Relaxed structures: P63mc InN(0001)A on Fd-3m ZnAl2S4(111)

8 cells of InN(0001)A on 2 of ZnAl2S4(111), with [11-20] along [1-10]; the film is strained by −0.3% and −0.3% in the plane and +0.3% along its normal. The learned potential PET-MAD placed the film on the substrate, for up to three pairs of terminations. DFT then relaxed up to 6 Å on each side of the interface, with the rest of the substrate held and the rest of the film rigid, and the same atoms of each slab alone.

The interface (32 Al, 64 In, 64 N, 64 S and 16 Zn atoms), relaxed in r2SCAN+rVV10:
240
Lattice="-3.5291 6.1126 0 -10.5874 -6.1126 0 0 0 60.48" pbc="T T F"
Al -7.093 4.054 7.173
Zn -3.343 2.145 7.818
S -12.106 -2.916 7.896
S -8.985 -2.914 7.94
S -10.545 -0.215 7.943
Zn -10.836 1.893 8.038
S -3.549 -0.081 8.054
S -8.785 3.069 8.062
S -5.378 3.071 8.054
S -3.549 6.099 8.117
S -7.033 0.005 8.164
Al -10.546 -4.05 9.296
Al -12.31 -0.998 9.296
Al -8.848 -1.034 9.337
Al -5.424 -0.991 9.528
Al -7.098 1.902 9.527
Al -5.151 5.176 9.519
S -10.593 -2.041 10.697
S -7.049 4.075 10.662
S -8.965 -5.177 10.809
S -1.633 0.988 10.835
S -3.49 4.203 10.836
S -7.094 -1.911 10.863
S -8.733 0.922 10.867
S -5.387 0.963 10.871
Zn -7.117 -4.108 11.625
Zn -3.49 2.06 11.639
Al -7.058 0 12.316
Al 0 0 12.316
Zn -10.587 -2.038 13.036
Zn -3.529 -2.037 13.036
S -10.587 -4.225 13.81
S -12.482 -0.944 13.81
S -8.693 -0.944 13.81
S -5.423 -0.944 13.81
S -1.635 -0.944 13.81
S -7.058 1.888 13.81
S -7.058 -4.075 13.916
S -3.529 2.037 13.916
Al -8.823 -5.094 15.197
Al -7.058 -2.038 15.197
Al -8.823 1.019 15.197
Al -5.294 1.019 15.197
Al -1.765 1.019 15.197
Al -3.529 4.075 15.197
S -7.058 0 16.479
S 0 0 16.479
S -8.693 -3.131 16.585
S -5.423 -3.131 16.585
S -10.587 0.15 16.585
S -3.529 0.15 16.585
S -5.164 2.981 16.585
S -1.894 2.981 16.585
Zn -10.587 -2.038 17.358
Zn -3.529 -2.037 17.358
Al -7.058 -4.075 18.079
Al -3.529 2.037 18.079
Zn -7.058 0 18.799
Zn 0 0 18.799
S -8.693 -5.019 19.573
S -7.058 -2.188 19.573
S -8.953 1.094 19.573
S -5.164 1.094 19.573
S -1.894 1.094 19.573
S -3.529 3.925 19.573
S -10.587 -2.038 19.678
S -3.529 -2.037 19.678
Al -8.823 -3.056 20.96
Al -5.294 -3.056 20.96
Al -10.587 0 20.96
Al -3.529 0 20.96
Al -5.294 3.056 20.96
Al -1.765 3.056 20.96
S -7.058 -4.075 22.242
S -3.529 2.037 22.242
S -10.587 -3.925 22.348
S -12.222 -1.094 22.348
S -8.953 -1.094 22.348
S -5.164 -1.094 22.348
S -1.894 -1.094 22.348
S -7.058 2.187 22.348
Zn -7.058 0 23.121
Zn 0 0 23.121
Al -10.587 -2.038 23.842
Al -3.529 -2.037 23.842
Zn -7.065 -4.049 24.526
Zn -3.567 2.031 24.577
S -12.221 -2.979 25.295
S -8.971 -2.986 25.349
S -3.503 -0.165 25.315
S -5.437 3.167 25.315
S -10.586 -6.102 25.434
S -10.594 -0.128 25.363
S -8.703 3.115 25.392
S -7.07 0.006 25.457
Al -12.431 -1.081 26.735
Al -8.822 -1.022 26.715
Al -5.244 -0.938 26.73
Al -10.72 -4.123 26.772
Al -1.709 -0.961 26.83
Al -6.95 2.025 26.763
Zn -10.504 1.988 27.624
S -3.523 4.001 27.944
S -10.579 -2.035 27.992
S -7.04 -1.932 28.038
S -12.441 0.959 28.021
S -5.213 1.039 27.958
S -7.055 4.064 28.008
S -1.73 0.988 28.095
S -8.643 0.918 28.205
In -5.279 1.02 30.433
In -3.532 4.06 30.416
In -10.566 -2.04 30.516
In -12.354 1.001 30.538
Zn -1.753 1.001 30.486
In -7.028 4.053 30.525
In -7.041 -2.025 30.558
Al -8.779 1.003 30.608
N -10.601 -4.088 31.122
N -12.341 -1.039 31.149
N -1.75 -0.978 31.105
N -8.805 -0.847 31.105
N -10.406 1.942 31.051
N -7.196 1.931 31.091
N -3.475 1.998 31.086
N -5.271 -1.018 31.153
In -3.494 2.027 33.231
In -10.59 -4.092 33.276
In -12.347 -1.039 33.311
In -8.811 -1.01 33.298
In -5.258 -1.014 33.315
In -10.55 2.013 33.272
In -7.037 2.022 33.275
In -5.261 5.101 33.253
N -7.043 -2.054 33.948
N -10.562 -2.045 33.972
N -12.325 1.017 33.961
N -8.798 1.016 33.99
N -5.27 1.024 33.974
N -1.751 1.01 33.992
N -7.027 4.06 33.968
N -3.517 4.057 33.983
In -10.568 -2.047 36.139
In -7.039 -2.047 36.139
In -12.332 1.009 36.139
In -8.803 1.009 36.139
In -5.274 1.009 36.139
In -1.745 1.009 36.139
In -7.039 4.066 36.139
In -3.51 4.066 36.139
N -10.568 -4.085 36.841
N -12.332 -1.028 36.841
N -8.803 -1.028 36.841
N -5.274 -1.028 36.841
N -10.568 2.028 36.841
N -7.039 2.028 36.841
N -3.51 2.028 36.841
N -5.274 5.084 36.841
In -10.568 -4.084 39.007
In -12.333 -1.028 39.007
In -8.804 -1.028 39.007
In -5.274 -1.028 39.007
In -10.568 2.028 39.007
In -7.039 2.028 39.007
In -3.51 2.028 39.007
In -5.274 5.085 39.007
N -10.568 -2.047 39.71
N -7.039 -2.047 39.71
N -12.332 1.01 39.71
N -8.803 1.01 39.71
N -5.274 1.01 39.71
N -1.745 1.01 39.71
N -7.039 4.066 39.71
N -3.51 4.066 39.71
In -10.568 -2.047 41.876
In -7.039 -2.047 41.876
In -12.332 1.009 41.876
In -8.803 1.009 41.876
In -5.274 1.009 41.876
In -1.745 1.009 41.876
In -7.039 4.066 41.876
In -3.51 4.066 41.876
N -10.568 -4.085 42.579
N -12.332 -1.028 42.579
N -8.803 -1.028 42.579
N -5.274 -1.028 42.579
N -10.568 2.028 42.579
N -7.039 2.028 42.579
N -3.51 2.028 42.579
N -5.274 5.084 42.579
In -10.568 -4.084 44.745
In -12.333 -1.028 44.745
In -8.804 -1.028 44.745
In -5.274 -1.028 44.745
In -10.568 2.028 44.745
In -7.039 2.028 44.745
In -3.51 2.028 44.745
In -5.274 5.085 44.745
N -10.568 -2.047 45.448
N -7.039 -2.047 45.448
N -12.332 1.01 45.448
N -8.803 1.01 45.448
N -5.274 1.01 45.448
N -1.745 1.01 45.448
N -7.039 4.066 45.448
N -3.51 4.066 45.448
In -10.571 -2.045 47.634
In -7.034 -2.046 47.634
In -12.331 1.005 47.634
In -8.803 1.009 47.606
In -5.273 1.005 47.634
In -1.744 1.009 47.606
In -7.042 4.068 47.634
In -3.505 4.067 47.634
N -10.576 -4.09 48.262
N -12.332 -1.029 48.281
N -8.803 -1.02 48.264
N -5.274 -1.029 48.281
N -10.559 2.023 48.264
N -7.047 2.023 48.262
N -3.5 2.023 48.264
N -5.274 5.093 48.264
In -10.555 -4.079 50.461
In -12.332 -1.03 50.521
In -8.802 -1.044 50.464
In -5.274 -1.03 50.521
In -10.576 2.032 50.466
In -7.026 2.034 50.461
In -3.518 2.032 50.466
In -5.273 5.069 50.464
N -10.568 -2.048 50.946
N -7.037 -2.05 50.948
N -12.332 1.007 50.944
N -5.273 1.007 50.944
N -7.039 4.064 50.946
N -3.508 4.063 50.948
N -8.801 1.007 51.146
N -1.743 1.007 51.146
In -8.783 1.008 53.338
In -1.725 1.008 53.338

The strained slab of P63mc InN(0001)A alone (64 In and 64 N atoms), relaxed in r2SCAN+rVV10:
128
Lattice="-3.5291 6.1126 0 -10.5874 -6.1126 0 0 0 35.84" pbc="T T F"
In -8.793 -5.046 6.616
In -10.514 -2.07 6.615
In -7.083 -2.073 6.616
In -5.263 1.066 6.616
In -6.985 4.043 6.615
In -3.554 4.04 6.616
N -10.609 -4.111 6.942
N -8.799 -0.962 6.94
N -1.741 -0.962 6.94
N -10.505 1.998 6.94
N -7.08 2.002 6.942
N -3.446 1.998 6.94
N -12.328 -1.026 6.953
N -5.269 -1.026 6.953
In -10.597 -4.103 9.109
In -8.796 -0.982 9.107
In -1.738 -0.982 9.107
In -10.522 2.01 9.107
In -7.068 2.009 9.109
In -3.464 2.01 9.107
In -12.325 -1.026 9.228
In -5.267 -1.026 9.228
N -10.551 -2.05 9.824
N -7.041 -2.05 9.824
N -12.325 1.023 9.823
N -5.266 1.023 9.823
N -7.022 4.062 9.824
N -3.512 4.063 9.824
N -8.796 1.012 9.868
N -1.737 1.012 9.868
In -10.561 -2.045 12.005
In -7.032 -2.045 12.005
In -12.325 1.011 12.005
In -8.796 1.011 12.005
In -5.267 1.011 12.005
In -1.738 1.011 12.005
In -7.032 4.067 12.005
In -3.503 4.067 12.005
N -10.561 -4.083 12.707
N -12.326 -1.027 12.707
N -8.797 -1.027 12.707
N -5.267 -1.027 12.707
N -10.561 2.029 12.707
N -7.032 2.029 12.707
N -3.503 2.029 12.707
N -5.267 5.086 12.707
In -10.561 -4.083 14.873
In -12.326 -1.027 14.873
In -8.797 -1.027 14.873
In -5.268 -1.027 14.873
In -10.561 2.03 14.873
In -7.032 2.03 14.873
In -3.503 2.03 14.873
In -5.268 5.086 14.873
N -10.561 -2.045 15.576
N -7.032 -2.045 15.576
N -12.326 1.011 15.576
N -8.797 1.011 15.576
N -5.268 1.011 15.576
N -1.738 1.011 15.576
N -7.032 4.067 15.576
N -3.503 4.067 15.576
In -10.561 -2.045 17.742
In -7.032 -2.045 17.742
In -12.325 1.011 17.742
In -8.796 1.011 17.742
In -5.267 1.011 17.742
In -1.738 1.011 17.742
In -7.032 4.067 17.742
In -3.503 4.067 17.742
N -10.561 -4.083 18.445
N -12.326 -1.027 18.445
N -8.797 -1.027 18.445
N -5.267 -1.027 18.445
N -10.561 2.029 18.445
N -7.032 2.029 18.445
N -3.503 2.029 18.445
N -5.267 5.086 18.445
In -10.561 -4.083 20.611
In -12.326 -1.027 20.611
In -8.797 -1.027 20.611
In -5.268 -1.027 20.611
In -10.561 2.03 20.611
In -7.032 2.03 20.611
In -3.503 2.03 20.611
In -5.268 5.086 20.611
N -10.561 -2.045 21.314
N -7.032 -2.045 21.314
N -12.326 1.011 21.314
N -8.797 1.011 21.314
N -5.268 1.011 21.314
N -1.738 1.011 21.314
N -7.032 4.067 21.314
N -3.503 4.067 21.314
In -10.564 -2.044 23.5
In -7.027 -2.044 23.5
In -12.324 1.006 23.5
In -8.796 1.01 23.472
In -5.266 1.006 23.5
In -1.737 1.01 23.472
In -7.035 4.069 23.5
In -3.498 4.068 23.5
N -10.569 -4.088 24.128
N -12.325 -1.027 24.147
N -8.796 -1.018 24.13
N -5.267 -1.027 24.147
N -10.552 2.024 24.13
N -7.04 2.024 24.128
N -3.494 2.024 24.13
N -5.267 5.095 24.13
In -10.548 -4.077 26.327
In -8.796 -1.043 26.33
In -10.57 2.033 26.332
In -7.019 2.035 26.327
In -3.511 2.033 26.332
In -5.266 5.07 26.33
In -12.325 -1.028 26.387
In -5.267 -1.028 26.387
N -10.561 -2.047 26.812
N -7.03 -2.048 26.814
N -12.325 1.008 26.81
N -5.266 1.008 26.81
N -7.032 4.066 26.812
N -3.501 4.064 26.814
N -8.794 1.008 27.012
N -1.736 1.008 27.012
In -8.776 1.01 29.204
In -1.718 1.01 29.204

The interface (32 Al, 64 In, 64 N, 64 S and 16 Zn atoms), relaxed in r2SCAN+rVV10:
240
Lattice="-3.5291 6.1126 0 -10.5874 -6.1126 0 0 0 60.48" pbc="T T F"
Al -7.093 4.054 7.769
Zn -3.343 2.145 8.414
S -12.106 -2.916 8.492
S -8.985 -2.914 8.536
S -10.545 -0.215 8.539
Zn -10.836 1.893 8.633
S -5.378 3.071 8.649
S -3.549 -0.081 8.65
S -8.785 3.069 8.658
S -3.549 6.099 8.713
S -7.033 0.005 8.759
Al -10.546 -4.05 9.892
Al -12.31 -0.998 9.892
Al -8.848 -1.034 9.933
Al -5.424 -0.991 10.124
Al -7.098 1.902 10.122
Al -5.151 5.176 10.115
S -10.593 -2.041 11.293
S -7.049 4.075 11.258
S -8.965 -5.177 11.405
S -1.633 0.988 11.431
S -3.49 4.203 11.432
S -7.094 -1.911 11.459
S -8.733 0.922 11.462
S -5.387 0.963 11.466
Zn -7.117 -4.108 12.22
Zn -3.49 2.06 12.235
Al -7.058 0 12.912
Al 0 0 12.912
Zn -10.587 -2.038 13.632
Zn -3.529 -2.037 13.632
S -10.587 -4.225 14.405
S -12.482 -0.944 14.405
S -8.693 -0.944 14.405
S -5.423 -0.944 14.405
S -1.635 -0.944 14.405
S -7.058 1.888 14.405
S -7.058 -4.075 14.511
S -3.529 2.037 14.511
Al -8.823 -5.094 15.793
Al -7.058 -2.038 15.793
Al -8.823 1.019 15.793
Al -5.294 1.019 15.793
Al -1.765 1.019 15.793
Al -3.529 4.075 15.793
S -7.058 0 17.075
S 0 0 17.075
S -8.693 -3.131 17.181
S -5.423 -3.131 17.181
S -10.587 0.15 17.181
S -3.529 0.15 17.181
S -5.164 2.981 17.181
S -1.894 2.981 17.181
Zn -10.587 -2.038 17.954
Zn -3.529 -2.037 17.954
Al -7.058 -4.075 18.675
Al -3.529 2.037 18.675
Zn -7.058 0 19.395
Zn 0 0 19.395
S -8.693 -5.019 20.168
S -7.058 -2.188 20.168
S -8.953 1.094 20.168
S -5.164 1.094 20.168
S -1.894 1.094 20.168
S -3.529 3.925 20.168
S -10.587 -2.038 20.274
S -3.529 -2.037 20.274
Al -8.823 -3.056 21.556
Al -5.294 -3.056 21.556
Al -10.587 0 21.556
Al -3.529 0 21.556
Al -5.294 3.056 21.556
Al -1.765 3.056 21.556
S -7.058 -4.075 22.838
S -3.529 2.037 22.838
S -10.587 -3.925 22.944
S -12.222 -1.094 22.944
S -8.953 -1.094 22.944
S -5.164 -1.094 22.944
S -1.894 -1.094 22.944
S -7.058 2.187 22.944
Zn -7.058 0 23.717
Zn 0 0 23.717
Al -10.587 -2.038 24.438
Al -3.529 -2.037 24.438
Zn -7.088 -4.057 25.119
Zn -3.513 2.099 25.165
S -8.67 3.105 25.823
S -9.024 -3.062 25.901
S -10.658 -0.126 25.94
S -3.468 -0.102 25.942
S -5.405 3.19 25.925
S -12.225 -2.971 26.04
S -7.061 0.011 25.999
S -0.012 0.007 26.207
Al -8.916 -1.095 27.165
Al -5.193 -1.06 27.177
Al -7.02 2.12 27.246
Al -10.659 -4.084 27.547
Al -12.325 -1.026 27.51
Al -1.836 -0.979 27.497
S -7.029 -2.117 28.269
S -8.692 0.948 28.577
S -5.458 0.88 28.64
S -3.622 4.04 28.644
S -3.589 -2.068 28.66
S -10.513 -2.025 28.733
Zn -10.69 1.863 28.866
S -12.574 0.841 29.036
S -1.606 0.925 29.111
Al -7.125 -0.333 29.563
Zn -3.614 1.842 29.7
N -3.83 3.776 30.339
N -7.487 -0.951 31.143
In -0.589 0.943 31.881
In -9.217 -1.986 32.046
In -5.652 3.933 31.969
In -2.376 3.967 32.006
In -5.892 -2 32.244
In -4.023 0.93 32.201
In -7.557 0.839 32.393
In -11.194 0.928 32.401
N -11.066 -3.093 32.538
N -7.567 2.995 32.629
N -2.224 -0.152 32.735
N -12.991 -0.096 32.704
N -7.608 -3.172 32.902
N -9.456 -0.049 32.972
N -4.014 2.945 32.97
N -5.689 -0.026 33.078
In -11.12 -3.142 34.858
In -2.265 -0.108 34.941
In -7.565 2.993 34.927
In -12.946 -0.107 34.965
In -7.604 -3.144 35.075
In -9.39 -0.089 35.122
In -4.049 2.964 35.075
In -5.774 -0.073 35.175
N -11.129 -5.147 35.655
N -5.807 -2.159 35.7
N -12.838 -2.121 35.675
N -9.389 -2.146 35.691
N -11.186 0.919 35.701
N -3.979 0.927 35.741
N -7.599 0.962 35.688
N -5.835 3.99 35.698
In -11.117 -5.183 37.87
In -12.881 -2.127 37.87
In -9.352 -2.127 37.87
In -5.823 -2.127 37.87
In -11.117 0.929 37.87
In -7.588 0.929 37.87
In -4.059 0.929 37.87
In -5.823 3.986 37.87
N -11.117 -3.146 38.574
N -7.588 -3.146 38.574
N -12.881 -0.089 38.574
N -9.352 -0.089 38.574
N -5.823 -0.089 38.574
N -2.294 -0.089 38.574
N -7.588 2.967 38.574
N -4.058 2.967 38.574
In -11.117 -3.146 40.739
In -7.587 -3.146 40.739
In -12.881 -0.09 40.739
In -9.352 -0.09 40.739
In -5.823 -0.09 40.739
In -2.294 -0.09 40.739
In -7.587 2.967 40.739
In -4.058 2.967 40.739
N -11.117 -5.184 41.442
N -12.881 -2.127 41.442
N -9.352 -2.127 41.442
N -5.823 -2.127 41.442
N -11.117 0.929 41.442
N -7.588 0.929 41.442
N -4.058 0.929 41.442
N -5.823 3.985 41.442
In -11.117 -5.183 43.608
In -12.881 -2.127 43.608
In -9.352 -2.127 43.608
In -5.823 -2.127 43.608
In -11.117 0.929 43.608
In -7.588 0.929 43.608
In -4.059 0.929 43.608
In -5.823 3.986 43.608
N -11.117 -3.146 44.311
N -7.588 -3.146 44.311
N -12.881 -0.089 44.311
N -9.352 -0.089 44.311
N -5.823 -0.089 44.311
N -2.294 -0.089 44.311
N -7.588 2.967 44.311
N -4.058 2.967 44.311
In -11.117 -3.146 46.477
In -7.587 -3.146 46.477
In -12.881 -0.09 46.477
In -9.352 -0.09 46.477
In -5.823 -0.09 46.477
In -2.294 -0.09 46.477
In -7.587 2.967 46.477
In -4.058 2.967 46.477
N -11.117 -5.184 47.18
N -12.881 -2.127 47.18
N -9.352 -2.127 47.18
N -5.823 -2.127 47.18
N -11.117 0.929 47.18
N -7.588 0.929 47.18
N -4.058 0.929 47.18
N -5.823 3.985 47.18
In -12.88 -2.128 49.327
In -9.351 -2.107 49.345
In -5.821 -2.128 49.327
In -11.098 0.918 49.345
In -7.604 0.918 49.345
In -4.04 0.918 49.345
In -0.546 0.918 49.345
In -5.822 4.006 49.345
N -11.13 -3.138 50.034
N -7.573 -3.138 50.033
N -12.881 -0.107 50.033
N -9.351 -0.09 50.004
N -5.823 -0.107 50.033
N -2.293 -0.09 50.004
N -7.601 2.975 50.034
N -4.044 2.974 50.033
In -10.92 -3.255 52.189
In -7.767 -3.254 52.188
In -9.347 -0.092 52.225
In -2.289 -0.092 52.225
In -12.877 0.128 52.19
In -5.818 0.128 52.19
In -7.391 2.857 52.189
In -4.238 2.859 52.188
N -9.344 -2.093 52.812
N -11.08 0.911 52.813
N -7.613 0.911 52.815
N -4.021 0.911 52.813
N -0.554 0.911 52.815
N -5.815 4.019 52.812

The strained slab of P63mc InN(0001)A alone (64 In and 64 N atoms), relaxed in r2SCAN+rVV10:
128
Lattice="-3.5291 6.1126 0 -10.5874 -6.1126 0 0 0 35.84" pbc="T T F"
N -7.596 -1.145 6.911
N -2.302 1.911 6.911
In -9.151 -2.043 8.149
In -5.985 -2.039 8.077
In -7.564 0.697 8.077
In -3.857 1.013 8.149
In -0.691 1.017 8.077
In -2.271 3.753 8.078
In -11.193 0.853 8.593
In -5.899 3.909 8.593
N -13.024 -0.204 8.653
N -7.731 2.852 8.653
N -10.918 -3.064 8.874
N -5.624 -0.007 8.874
N -7.557 -3.236 9.023
N -2.263 -0.18 9.023
N -9.387 -0.066 9.023
N -4.093 2.99 9.024
In -11.075 -3.155 11.022
In -12.969 -0.173 10.993
In -5.782 -0.098 11.022
In -7.675 2.883 10.993
In -7.599 -3.182 11.152
In -9.36 -0.13 11.152
In -2.305 -0.126 11.152
In -4.067 2.926 11.152
N -9.35 -2.159 11.817
N -5.822 -2.141 11.764
N -11.192 0.853 11.759
N -7.571 0.888 11.764
N -4.057 0.897 11.817
N -0.529 0.915 11.764
N -5.899 3.909 11.759
N -2.277 3.944 11.764
In -9.367 -2.169 13.943
In -5.838 -2.169 13.943
In -11.132 0.887 13.943
In -7.603 0.887 13.943
In -4.074 0.887 13.943
In -0.544 0.887 13.943
In -5.838 3.943 13.943
In -2.309 3.943 13.943
N -11.132 -3.188 14.646
N -7.603 -3.188 14.646
N -12.896 -0.132 14.646
N -9.367 -0.132 14.646
N -5.838 -0.132 14.646
N -2.309 -0.132 14.646
N -7.603 2.925 14.646
N -4.073 2.925 14.646
In -11.131 -3.188 16.812
In -7.602 -3.188 16.812
In -12.896 -0.132 16.812
In -9.367 -0.132 16.812
In -5.838 -0.132 16.812
In -2.308 -0.132 16.812
In -7.602 2.924 16.812
In -4.073 2.924 16.812
N -9.367 -2.17 17.515
N -5.838 -2.17 17.515
N -11.132 0.887 17.515
N -7.602 0.887 17.515
N -4.073 0.887 17.515
N -0.544 0.887 17.515
N -5.838 3.943 17.515
N -2.309 3.943 17.515
In -9.367 -2.169 19.681
In -5.838 -2.169 19.681
In -11.132 0.887 19.681
In -7.603 0.887 19.681
In -4.074 0.887 19.681
In -0.544 0.887 19.681
In -5.838 3.943 19.681
In -2.309 3.943 19.681
N -11.132 -3.188 20.384
N -7.603 -3.188 20.384
N -12.896 -0.132 20.384
N -9.367 -0.132 20.384
N -5.838 -0.132 20.384
N -2.309 -0.132 20.384
N -7.603 2.925 20.384
N -4.073 2.925 20.384
In -11.131 -3.188 22.55
In -7.602 -3.188 22.55
In -12.896 -0.132 22.55
In -9.367 -0.132 22.55
In -5.838 -0.132 22.55
In -2.308 -0.132 22.55
In -7.602 2.924 22.55
In -4.073 2.924 22.55
N -9.367 -2.17 23.252
N -5.838 -2.17 23.252
N -11.132 0.887 23.252
N -7.602 0.887 23.252
N -4.073 0.887 23.252
N -0.544 0.887 23.252
N -5.838 3.943 23.252
N -2.309 3.943 23.252
In -5.836 -2.17 25.399
In -9.366 -2.149 25.418
In -11.113 0.876 25.417
In -7.619 0.876 25.418
In -4.055 0.876 25.417
In -0.561 0.876 25.418
In -2.307 3.942 25.399
In -5.837 3.963 25.418
N -11.145 -3.18 26.107
N -7.588 -3.18 26.105
N -12.896 -0.149 26.106
N -9.366 -0.132 26.077
N -5.837 -0.149 26.106
N -2.308 -0.132 26.077
N -7.616 2.932 26.107
N -4.059 2.932 26.105
In -10.935 -3.297 28.262
In -7.782 -3.296 28.26
In -9.362 -0.134 28.297
In -2.303 -0.134 28.297
In -12.891 0.086 28.262
In -5.833 0.086 28.262
In -7.406 2.815 28.262
In -4.252 2.816 28.26
N -9.359 -2.135 28.885
N -11.095 0.869 28.886
N -7.627 0.869 28.887
N -4.036 0.869 28.886
N -0.569 0.869 28.887
N -5.829 3.977 28.885
